Relaxed structures from a DFT study of Te on Sb's site at the coherent twin boundary on (111) in GaSb (F-43m)

They can include metastable forms and reference structures, such as a clean host or a free molecule. Learned potentials proposed many of the starting structures, and made any amorphous part.

A guest at one site (Ga120Sb119Te, charge +1), relaxed in r2SCAN:
240
Lattice="13.009 -7.5107 0 0 15.0215 0 0 0 35.4334" pbc="T T T"
Sb 6.505 -3.757 2.632
Sb 10.841 -3.756 2.637
Sb 4.338 -0.001 2.635
Sb 8.674 0 2.632
Sb 2.168 3.758 2.634
Sb 6.504 3.755 2.637
Sb 10.839 3.754 2.632
Sb -0.001 7.513 2.632
Sb 4.337 7.513 2.632
Sb 8.67 7.511 2.632
Sb 13.006 7.51 2.635
Sb 2.168 11.267 2.637
Ga 8.673 -5.008 3.514
Ga 6.508 -1.253 3.51
Ga 10.842 -1.251 3.514
Ga 2.168 -1.248 3.511
Ga 0.003 2.502 3.511
Ga 4.333 2.503 3.511
Ga 8.672 2.502 3.514
Ga 13.008 2.505 3.514
Ga 2.168 6.264 3.51
Ga 6.503 6.26 3.514
Ga 10.837 6.257 3.51
Ga 4.338 10.016 3.515
Sb 12.988 -4.995 6.178
Sb 6.51 -1.256 6.166
Sb 10.837 -1.249 6.17
Sb 4.356 2.516 6.178
Sb 8.676 2.504 6.171
Sb 13.007 2.499 6.171
Sb 2.167 6.267 6.166
Sb 6.507 6.262 6.17
Sb 10.833 6.255 6.166
Sb 4.337 10.01 6.171
Sb 8.668 10.015 6.171
Sb 2.167 13.746 6.178
Ga 2.168 1.252 6.96
Ga 4.35 -2.509 7.055
Ga 8.676 -2.506 7.064
Ga 6.516 1.243 7.055
Ga 10.84 1.252 7.064
Ga 0.001 5.023 7.054
Ga 4.335 5.023 7.055
Ga 8.669 5.005 7.063
Ga 12.995 5.001 7.055
Ga 2.168 8.767 7.064
Ga 6.504 8.763 7.065
Ga 10.828 8.754 7.055
Sb 4.357 -2.506 9.728
Sb 8.675 -2.506 9.737
Sb 6.516 1.234 9.729
Te 2.167 1.251 9.744
Sb 10.84 1.251 9.737
Sb 0.008 5.027 9.728
Sb 4.327 5.026 9.728
Sb 8.669 5.005 9.736
Sb 12.986 5.004 9.728
Sb 10.827 8.745 9.728
Sb 2.167 8.766 9.737
Sb 6.503 8.762 9.737
Ga 8.667 -5.005 10.638
Ga 6.514 -1.259 10.649
Ga 10.835 -1.251 10.639
Ga 8.675 2.506 10.639
Ga 2.167 6.271 10.648
Ga 6.508 6.259 10.639
Ga 10.828 6.252 10.648
Ga -0.001 10.009 10.638
Ga 4.334 10.009 10.639
Ga 12.92 -4.957 10.666
Ga 4.422 2.553 10.667
Ga 2.167 13.667 10.667
Sb 6.512 -1.257 13.293
Sb 10.843 -1.251 13.286
Sb 2.168 -1.244 13.306
Sb 0.007 2.499 13.304
Sb 4.329 2.499 13.305
Sb 8.673 2.5 13.286
Sb 13.007 2.504 13.286
Sb 2.168 6.267 13.292
Sb 6.503 6.26 13.286
Sb 10.833 6.254 13.292
Sb 4.339 10.015 13.286
Sb 8.672 10.011 13.286
Ga 10.834 -3.752 14.171
Ga 4.349 -0.009 14.182
Ga 8.676 0 14.178
Ga 13.006 0.002 14.178
Ga 2.167 3.77 14.181
Ga 6.511 3.758 14.172
Ga 10.839 3.751 14.178
Ga 4.338 7.512 14.178
Ga 8.668 7.511 14.177
Ga 12.995 7.502 14.181
Ga 2.168 11.257 14.172
Ga 6.505 11.261 14.178
Sb 6.507 -3.757 16.828
Sb 10.844 -3.757 16.823
Sb 0 -0.001 16.83
Sb 4.338 -0.001 16.831
Sb 8.675 -0.001 16.827
Sb 2.169 3.755 16.83
Sb 6.503 3.753 16.824
Sb 10.841 3.754 16.827
Sb 0.001 7.512 16.827
Sb 4.337 7.512 16.827
Sb 8.672 7.51 16.827
Sb 2.169 11.268 16.824
Ga 8.675 -2.505 17.71
Ga 2.169 1.251 17.712
Ga 6.507 1.251 17.712
Ga 10.842 1.251 17.714
Ga -0.001 5.008 17.711
Ga 4.338 5.008 17.712
Ga 8.672 5.006 17.71
Ga 2.169 8.763 17.71
Ga 6.505 8.762 17.714
Ga 10.839 8.762 17.711
Ga -0.001 12.515 17.712
Ga 4.338 12.515 17.712
Sb 10.841 -6.259 20.363
Sb 4.337 -2.505 20.363
Sb 8.675 -2.505 20.362
Sb 2.169 1.251 20.364
Sb 6.506 1.251 20.363
Sb 10.842 1.251 20.364
Sb 0 5.006 20.363
Sb 4.337 5.006 20.363
Sb 8.672 5.006 20.361
Sb 2.169 8.763 20.362
Sb 6.505 8.762 20.365
Sb 0.001 12.517 20.363
Ga 8.673 -5.008 21.246
Ga 2.168 -1.253 21.247
Ga 6.506 -1.253 21.245
Ga 10.841 -1.253 21.246
Ga 0 2.503 21.246
Ga 4.337 2.502 21.246
Ga 8.673 2.503 21.247
Ga 2.168 6.259 21.244
Ga 6.505 6.258 21.247
Ga 10.84 6.258 21.244
Ga 0 10.013 21.247
Ga 4.336 10.013 21.247
Sb 8.674 -5.007 23.897
Sb 2.169 -1.252 23.897
Sb 6.506 -1.252 23.896
Sb 10.842 -1.252 23.897
Sb 0.001 2.503 23.897
Sb 4.337 2.503 23.897
Sb 8.673 2.503 23.897
Sb 2.169 6.259 23.896
Sb 6.505 6.259 23.897
Sb 10.841 6.259 23.896
Sb 0.001 10.014 23.897
Sb 4.337 10.014 23.898
Ga 6.505 -3.756 24.784
Ga 10.841 -3.756 24.784
Ga 0 -0.001 24.784
Ga 4.337 -0.001 24.784
Ga 8.673 -0.001 24.784
Ga 2.168 3.755 24.784
Ga 6.505 3.755 24.784
Ga 10.841 3.755 24.783
Ga 0 7.51 24.783
Ga 4.336 7.51 24.784
Ga 8.673 7.51 24.783
Ga 2.168 11.266 24.784
Sb 6.506 -3.755 27.455
Sb 10.842 -3.755 27.455
Sb 0.001 0 27.455
Sb 4.338 0 27.455
Sb 8.674 0 27.455
Sb 2.169 3.756 27.455
Sb 6.505 3.756 27.455
Sb 10.841 3.756 27.455
Sb 0.001 7.511 27.455
Sb 4.337 7.511 27.455
Sb 8.674 7.511 27.455
Sb 2.169 11.267 27.455
Ga 8.675 -5.007 28.34
Ga 2.17 -1.251 28.341
Ga 6.506 -1.251 28.341
Ga 10.843 -1.251 28.34
Ga 0.002 2.504 28.34
Ga 4.338 2.504 28.34
Ga 8.674 2.504 28.34
Ga 2.17 6.26 28.341
Ga 6.506 6.26 28.34
Ga 10.842 6.259 28.341
Ga 0.001 10.015 28.34
Ga 4.338 10.015 28.34
Sb 8.673 -5.008 30.992
Sb 2.168 -1.252 30.993
Sb 6.505 -1.252 30.994
Sb 10.841 -1.252 30.992
Sb 0 2.504 30.993
Sb 4.336 2.504 30.993
Sb 8.672 2.503 30.992
Sb 2.168 6.26 30.993
Sb 6.504 6.259 30.992
Sb 10.84 6.258 30.993
Sb 0 10.015 30.992
Sb 4.336 10.015 30.992
Ga 10.842 -6.259 31.872
Ga 4.337 -2.503 31.873
Ga 8.675 -2.504 31.873
Ga 2.169 1.252 31.872
Ga 6.505 1.252 31.873
Ga 10.841 1.252 31.871
Ga 0.001 5.008 31.872
Ga 4.336 5.008 31.872
Ga 8.672 5.007 31.873
Ga 2.169 8.765 31.873
Ga 6.505 8.763 31.871
Ga 0 12.519 31.873
Sb 10.841 -6.259 34.529
Sb 4.337 -2.503 34.53
Sb 8.674 -2.504 34.53
Sb 2.168 1.252 34.529
Sb 6.504 1.252 34.53
Sb 10.841 1.252 34.527
Sb 0 5.008 34.529
Sb 4.336 5.008 34.529
Sb 8.671 5.006 34.53
Sb 2.168 8.765 34.53
Sb 6.504 8.763 34.527
Sb -0.001 12.518 34.53
Ga 6.506 -3.755 35.408
Ga 10.843 -3.756 35.411
Ga 0.001 0.001 35.408
Ga 4.336 0.001 35.409
Ga 8.674 0 35.408
Ga 2.169 3.756 35.408
Ga 6.503 3.755 35.411
Ga 10.84 3.755 35.408
Ga 0 7.512 35.408
Ga 4.337 7.513 35.408
Ga 8.672 7.511 35.408
Ga 2.168 11.269 35.411

A guest at one site (Ga120Sb119Te, charge +1), relaxed in r2SCAN:
240
Lattice="13.009 -7.5107 0 0 15.0215 0 0 0 35.4334" pbc="T T T"
Sb 10.837 -3.754 2.633
Sb 4.336 -0.023 2.638
Sb 8.679 -0.004 2.63
Sb 13.006 0.003 2.633
Sb 2.148 3.767 2.638
Sb 6.524 3.767 2.638
Sb 10.844 3.756 2.633
Sb 4.336 7.519 2.63
Sb 8.675 7.514 2.634
Sb 13.001 7.507 2.63
Sb 2.167 11.262 2.633
Sb 6.506 11.262 2.633
Ga 4.336 2.504 3.418
Ga 8.673 -5.007 3.524
Ga 12.997 -5.016 3.513
Ga 6.518 -1.257 3.512
Ga 10.846 -1.254 3.522
Ga 8.684 2.495 3.513
Ga 2.171 6.274 3.513
Ga 6.502 6.274 3.513
Ga 10.836 6.256 3.522
Ga 0 10.015 3.524
Ga 4.337 10.02 3.522
Ga 2.154 13.764 3.513
Sb 8.672 -5.007 6.178
Sb 12.996 -4.991 6.167
Sb 6.494 -1.271 6.167
Sb 10.836 -1.25 6.175
Te 4.335 2.504 6.179
Sb 8.684 2.52 6.167
Sb 2.146 6.261 6.167
Sb 6.525 6.261 6.167
Sb 10.843 6.261 6.175
Sb -0.001 10.015 6.177
Sb 4.335 10.009 6.175
Sb 2.176 13.75 6.167
Ga 8.676 -2.504 7.079
Ga 12.997 -2.497 7.087
Ga 2.083 1.202 7.108
Ga 6.588 1.203 7.107
Ga 10.843 1.249 7.079
Ga 8.684 5.014 7.088
Ga 13.004 5.007 7.079
Ga 4.336 5.107 7.108
Ga 2.169 8.766 7.079
Ga 6.503 8.766 7.079
Ga 10.838 8.76 7.079
Ga 4.336 12.504 7.087
Sb 8.672 -2.505 9.746
Sb 10.841 1.251 9.746
Sb 13.007 5.006 9.746
Sb 2.166 8.763 9.746
Sb 6.504 8.763 9.746
Sb 10.839 8.762 9.746
Sb 13.003 -2.501 9.751
Sb 2.168 1.252 9.764
Sb 6.502 1.252 9.764
Sb 4.335 5.005 9.764
Sb 8.676 5.01 9.751
Sb 4.335 12.512 9.751
Ga 12.998 -5.003 10.64
Ga 6.503 -1.263 10.64
Ga 10.834 -1.25 10.641
Ga 4.335 2.503 10.649
Ga 8.68 2.508 10.64
Ga 13.007 2.503 10.638
Ga 2.157 6.264 10.641
Ga 6.512 6.264 10.641
Ga 10.844 6.261 10.641
Ga 4.334 10.008 10.641
Ga 8.671 10.014 10.639
Ga 2.166 13.759 10.64
Sb 8.672 -5.007 13.286
Sb 2.167 -1.252 13.288
Sb 6.505 -1.252 13.288
Sb 10.84 -1.252 13.288
Sb 0 2.502 13.288
Sb 4.336 2.503 13.294
Sb 8.673 2.502 13.288
Sb 2.168 6.26 13.288
Sb 6.504 6.259 13.288
Sb 10.841 6.259 13.288
Sb -0.001 10.014 13.286
Sb 4.336 10.013 13.288
Ga 10.839 -3.756 14.171
Ga 4.335 -0.004 14.172
Ga 8.672 -0.001 14.173
Ga 13.007 0 14.171
Ga 2.164 3.757 14.173
Ga 6.507 3.757 14.173
Ga 10.841 3.755 14.171
Ga 4.335 7.511 14.173
Ga 8.673 7.511 14.172
Ga 13.008 7.51 14.173
Ga 2.167 11.264 14.171
Ga 6.504 11.264 14.171
Sb 6.505 -3.755 16.822
Sb 10.842 -3.755 16.822
Sb 0.001 0.001 16.824
Sb 4.337 0 16.824
Sb 8.673 0 16.824
Sb 2.169 3.756 16.824
Sb 6.505 3.756 16.824
Sb 10.841 3.756 16.823
Sb 0.001 7.511 16.822
Sb 4.337 7.511 16.824
Sb 8.673 7.511 16.823
Sb 2.169 11.266 16.822
Ga 10.841 -6.259 17.707
Ga 4.337 -2.504 17.707
Ga 8.673 -2.504 17.706
Ga 2.169 1.252 17.708
Ga 6.505 1.252 17.708
Ga 10.841 1.252 17.706
Ga 0 5.007 17.707
Ga 4.337 5.007 17.708
Ga 8.673 5.008 17.707
Ga 2.168 8.763 17.706
Ga 6.505 8.763 17.707
Ga 0 12.518 17.706
Sb 10.842 -6.259 20.359
Sb 4.337 -2.504 20.359
Sb 8.673 -2.504 20.359
Sb 2.169 1.252 20.36
Sb 6.505 1.252 20.36
Sb 10.841 1.252 20.359
Sb 0.001 5.007 20.359
Sb 4.337 5.007 20.36
Sb 8.673 5.007 20.36
Sb 2.169 8.762 20.359
Sb 6.505 8.762 20.359
Sb 0.001 12.518 20.359
Ga 8.673 -5.007 21.241
Ga 2.168 -1.252 21.241
Ga 6.505 -1.252 21.241
Ga 10.84 -1.252 21.241
Ga 0 2.503 21.242
Ga 4.336 2.503 21.243
Ga 8.673 2.503 21.242
Ga 2.168 6.259 21.242
Ga 6.505 6.259 21.242
Ga 10.841 6.259 21.241
Ga 0 10.014 21.241
Ga 4.336 10.014 21.241
Sb 8.674 -5.007 23.894
Sb 2.169 -1.251 23.894
Sb 6.506 -1.251 23.894
Sb 10.842 -1.251 23.893
Sb 0.001 2.504 23.894
Sb 4.337 2.504 23.895
Sb 8.674 2.504 23.894
Sb 2.169 6.259 23.894
Sb 6.505 6.259 23.894
Sb 10.842 6.259 23.893
Sb 0.001 10.015 23.893
Sb 4.337 10.015 23.893
Ga 6.505 -3.755 24.779
Ga 10.841 -3.755 24.779
Ga 0 0 24.78
Ga 4.337 0 24.78
Ga 8.673 0 24.78
Ga 2.168 3.756 24.78
Ga 6.505 3.756 24.78
Ga 10.841 3.756 24.779
Ga 0 7.511 24.779
Ga 4.337 7.511 24.78
Ga 8.673 7.511 24.779
Ga 2.169 11.266 24.779
Sb 6.506 -3.754 27.452
Sb 10.843 -3.755 27.452
Sb 0 0 27.453
Sb 4.338 0.001 27.453
Sb 8.675 0 27.453
Sb 2.17 3.756 27.453
Sb 6.506 3.756 27.453
Sb 10.842 3.756 27.452
Sb 0.002 7.511 27.452
Sb 4.338 7.513 27.453
Sb 8.673 7.511 27.452
Sb 2.169 11.267 27.452
Ga 8.675 -5.006 28.336
Ga 2.17 -1.251 28.337
Ga 6.507 -1.25 28.337
Ga 10.844 -1.252 28.337
Ga 0.002 2.504 28.337
Ga 4.338 2.505 28.337
Ga 8.675 2.504 28.337
Ga 2.17 6.26 28.337
Ga 6.506 6.26 28.337
Ga 10.841 6.259 28.337
Ga 0.002 10.015 28.335
Ga 4.338 10.017 28.337
Sb 8.673 -5.007 30.989
Sb 2.168 -1.252 30.991
Sb 6.505 -1.252 30.991
Sb 10.843 -1.252 30.991
Sb 0 2.503 30.991
Sb 4.337 2.504 30.99
Sb 8.673 2.504 30.991
Sb 2.169 6.26 30.991
Sb 6.505 6.26 30.991
Sb 10.839 6.258 30.991
Sb 0 10.015 30.989
Sb 4.337 10.017 30.991
Ga 10.841 -6.259 31.869
Ga 4.337 -2.501 31.871
Ga 8.675 -2.503 31.869
Ga 2.169 1.252 31.868
Ga 6.505 1.252 31.868
Ga 10.843 1.252 31.869
Ga 0.003 5.007 31.871
Ga 4.337 5.008 31.868
Ga 8.671 5.007 31.872
Ga 2.169 8.764 31.869
Ga 6.505 8.764 31.869
Ga 0 12.518 31.869
Sb 10.839 -6.259 34.526
Sb 4.336 -2.503 34.531
Sb 8.674 -2.504 34.526
Sb 2.166 1.251 34.527
Sb 6.507 1.251 34.528
Sb 10.842 1.252 34.526
Sb 0 5.007 34.531
Sb 4.336 5.01 34.528
Sb 8.672 5.007 34.531
Sb 2.168 8.764 34.526
Sb 6.505 8.765 34.526
Sb -0.001 12.517 34.526
Ga 6.506 -3.754 35.408
Ga 10.841 -3.756 35.409
Ga 4.337 0.004 35.404
Ga 8.676 -0.001 35.405
Ga 2.172 3.754 35.404
Ga 6.501 3.754 35.404
Ga 10.841 3.754 35.409
Ga 0.002 7.512 35.408
Ga 4.337 7.515 35.405
Ga 8.672 7.512 35.409
Ga 13.006 7.509 35.405
Ga 2.167 11.267 35.408

A guest at one site (Ga120Sb119Te, charge +1), relaxed in r2SCAN:
240
Lattice="13.009 -7.5107 0 0 15.0215 0 0 0 35.4334" pbc="T T T"
Sb 6.504 -3.754 2.635
Sb 10.84 -3.756 2.635
Sb -0.001 0 2.634
Sb 4.335 -0.001 2.635
Sb 8.672 0 2.634
Sb 2.167 3.756 2.635
Sb 6.504 3.756 2.635
Sb 10.839 3.755 2.635
Sb 0 7.511 2.636
Sb 4.335 7.512 2.634
Sb 8.671 7.511 2.635
Sb 2.167 11.267 2.635
Ga 8.672 -5.007 3.514
Ga 2.167 -1.25 3.515
Ga 6.505 -1.25 3.515
Ga 10.841 -1.252 3.514
Ga 0 2.503 3.515
Ga 4.336 2.504 3.51
Ga 8.672 2.503 3.515
Ga 2.169 6.26 3.515
Ga 6.503 6.26 3.515
Ga 10.84 6.259 3.513
Ga -0.001 10.015 3.515
Ga 4.336 10.015 3.514
Sb 8.671 -5.007 6.17
Sb 13.007 -5.007 6.172
Sb 6.504 -1.253 6.173
Sb 10.839 -1.251 6.17
Sb 4.335 2.504 6.169
Sb 8.672 2.503 6.172
Sb 13.007 2.504 6.171
Sb 2.166 6.26 6.173
Sb 6.503 6.26 6.172
Sb 10.84 6.259 6.169
Sb 4.335 10.014 6.17
Sb 2.166 13.769 6.173
Ga 10.839 -6.259 7.056
Ga 4.335 -2.504 7.053
Ga 8.673 -2.504 7.056
Ga 13.007 -2.503 7.053
Ga 2.169 1.253 7.052
Ga 6.502 1.253 7.052
Ga 10.841 1.252 7.056
Ga 4.336 5.006 7.052
Ga 8.673 5.008 7.052
Ga 13.007 5.007 7.056
Ga 2.167 8.764 7.056
Ga 6.504 8.764 7.056
Sb 8.674 -2.506 9.732
Sb 13.001 -2.5 9.729
Sb 2.146 1.239 9.737
Sb 6.523 1.24 9.737
Sb 10.843 1.25 9.732
Sb 4.334 5.03 9.737
Sb 8.677 5.011 9.728
Sb 13.004 5.004 9.732
Sb 2.166 8.766 9.732
Sb 6.503 8.766 9.732
Sb 10.835 8.761 9.731
Sb 4.335 12.51 9.729
Ga 4.333 2.502 10.521
Ga 12.995 -4.999 10.616
Ga 6.5 -1.268 10.616
Ga 10.834 -1.25 10.625
Ga 8.682 2.512 10.616
Ga 13.007 2.503 10.625
Ga 2.152 6.264 10.616
Ga 6.516 6.264 10.615
Ga 10.843 6.261 10.625
Ga 4.334 10.008 10.626
Ga 8.67 10.013 10.624
Ga 2.168 13.753 10.616
Sb 8.672 -5.008 13.277
Sb 12.995 -5.024 13.268
Sb 6.525 -1.256 13.268
Sb 10.844 -1.254 13.277
Te 4.336 2.503 13.278
Sb 8.686 2.487 13.268
Sb 2.175 6.277 13.269
Sb 6.497 6.278 13.268
Sb 10.837 6.256 13.276
Sb 0 10.014 13.277
Sb 4.336 10.018 13.277
Sb 2.148 13.765 13.268
Ga 10.836 -3.753 14.175
Ga 4.336 -0.1 14.203
Ga 8.682 -0.007 14.182
Ga 13.003 0.001 14.176
Ga 2.081 3.804 14.203
Ga 6.59 3.804 14.203
Ga 10.844 3.758 14.175
Ga 4.336 7.522 14.181
Ga 8.677 7.512 14.175
Ga 12.998 7.503 14.181
Ga 2.168 11.26 14.175
Ga 6.503 11.26 14.175
Sb 6.508 -3.756 16.825
Sb 10.841 -3.759 16.825
Sb 4.337 0.008 16.844
Sb 8.68 -0.005 16.829
Sb 2.176 3.75 16.843
Sb 6.497 3.75 16.844
Sb 10.842 3.752 16.825
Sb 0.003 7.512 16.825
Sb 4.337 7.518 16.829
Sb 8.671 7.512 16.824
Sb 13.003 7.506 16.829
Sb 2.167 11.266 16.825
Ga 8.674 -2.508 17.717
Ga 13.002 -2.501 17.711
Ga 2.155 1.243 17.721
Ga 6.518 1.243 17.721
Ga 10.845 1.251 17.717
Ga 4.336 5.021 17.721
Ga 8.68 5.01 17.71
Ga 2.167 8.764 17.717
Ga 6.507 8.764 17.717
Ga 10.838 8.761 17.716
Ga -0.001 12.514 17.717
Ga 4.337 12.509 17.711
Sb 4.338 -2.502 20.363
Sb 8.675 -2.505 20.366
Sb 2.169 1.25 20.37
Sb 6.507 1.251 20.37
Sb 10.844 1.25 20.367
Sb 0.004 5.005 20.363
Sb 4.338 5.007 20.37
Sb 8.672 5.005 20.362
Sb 2.17 8.763 20.367
Sb 6.506 8.763 20.366
Sb 10.841 8.761 20.366
Sb 0 12.516 20.366
Ga 10.843 -1.254 21.249
Ga 10.84 6.257 21.248
Ga 4.338 10.015 21.249
Ga 8.674 -5.008 21.252
Ga 13.008 -5.008 21.251
Ga 6.507 -1.255 21.251
Ga 4.337 2.502 21.251
Ga 8.676 2.503 21.251
Ga 2.168 6.26 21.251
Ga 6.507 6.26 21.25
Ga 0.001 10.013 21.252
Ga 2.168 13.766 21.251
Sb 8.674 -5.008 23.901
Sb 2.17 -1.253 23.9
Sb 6.506 -1.253 23.9
Sb 10.844 -1.253 23.899
Sb 0.001 2.503 23.9
Sb 4.338 2.503 23.901
Sb 8.675 2.503 23.9
Sb 2.17 6.258 23.9
Sb 6.506 6.258 23.9
Sb 10.841 6.258 23.898
Sb 0.002 10.014 23.901
Sb 4.338 10.015 23.899
Ga 6.506 -3.756 24.788
Ga 10.842 -3.756 24.788
Ga 0 -0.001 24.786
Ga 4.337 -0.001 24.788
Ga 8.675 -0.001 24.787
Ga 2.169 3.754 24.788
Ga 6.506 3.755 24.788
Ga 10.842 3.754 24.788
Ga 0.001 7.51 24.789
Ga 4.337 7.511 24.786
Ga 8.674 7.51 24.788
Ga 2.169 11.265 24.788
Sb 6.507 -3.755 27.458
Sb 10.843 -3.755 27.458
Sb 0.002 0 27.456
Sb 4.339 0 27.458
Sb 8.675 0 27.457
Sb 2.171 3.755 27.458
Sb 6.507 3.755 27.458
Sb 10.843 3.755 27.458
Sb 0.002 7.511 27.458
Sb 4.339 7.511 27.456
Sb 8.675 7.511 27.457
Sb 2.171 11.266 27.458
Ga 8.676 -5.007 28.344
Ga 2.171 -1.251 28.344
Ga 6.508 -1.251 28.344
Ga 10.844 -1.251 28.344
Ga 0.003 2.504 28.344
Ga 4.339 2.504 28.344
Ga 8.676 2.504 28.344
Ga 2.172 6.26 28.344
Ga 6.507 6.26 28.344
Ga 10.844 6.259 28.344
Ga 0.003 10.015 28.344
Ga 4.339 10.015 28.344
Sb 8.674 -5.007 30.994
Sb 2.169 -1.252 30.995
Sb 6.506 -1.252 30.995
Sb 10.842 -1.252 30.995
Sb 0.001 2.503 30.995
Sb 4.337 2.504 30.995
Sb 8.674 2.503 30.995
Sb 2.169 6.259 30.995
Sb 6.505 6.259 30.995
Sb 10.842 6.259 30.995
Sb 0.001 10.014 30.995
Sb 4.337 10.014 30.995
Ga 10.842 -6.259 31.876
Ga 4.338 -2.503 31.875
Ga 8.674 -2.503 31.876
Ga 2.17 1.252 31.876
Ga 6.506 1.252 31.876
Ga 10.843 1.252 31.876
Ga 0.002 5.007 31.875
Ga 4.338 5.007 31.876
Ga 8.674 5.007 31.875
Ga 2.17 8.763 31.876
Ga 6.506 8.763 31.876
Ga 0.001 12.518 31.876
Sb 10.841 -6.259 34.531
Sb 4.336 -2.503 34.531
Sb 8.673 -2.504 34.531
Sb 2.168 1.252 34.531
Sb 6.505 1.252 34.531
Sb 10.841 1.252 34.531
Sb 0 5.007 34.531
Sb 4.337 5.007 34.531
Sb 8.673 5.007 34.53
Sb 2.168 8.763 34.531
Sb 6.504 8.763 34.531
Sb 0 12.518 34.531
Ga 6.505 -3.754 35.412
Ga 10.842 -3.755 35.412
Ga 0 0.001 35.411
Ga 4.337 0.001 35.411
Ga 8.673 0 35.411
Ga 2.169 3.756 35.411
Ga 6.505 3.756 35.411
Ga 10.841 3.755 35.412
Ga 0.001 7.511 35.412
Ga 4.337 7.512 35.411
Ga 8.673 7.511 35.412
Ga 2.168 11.267 35.412
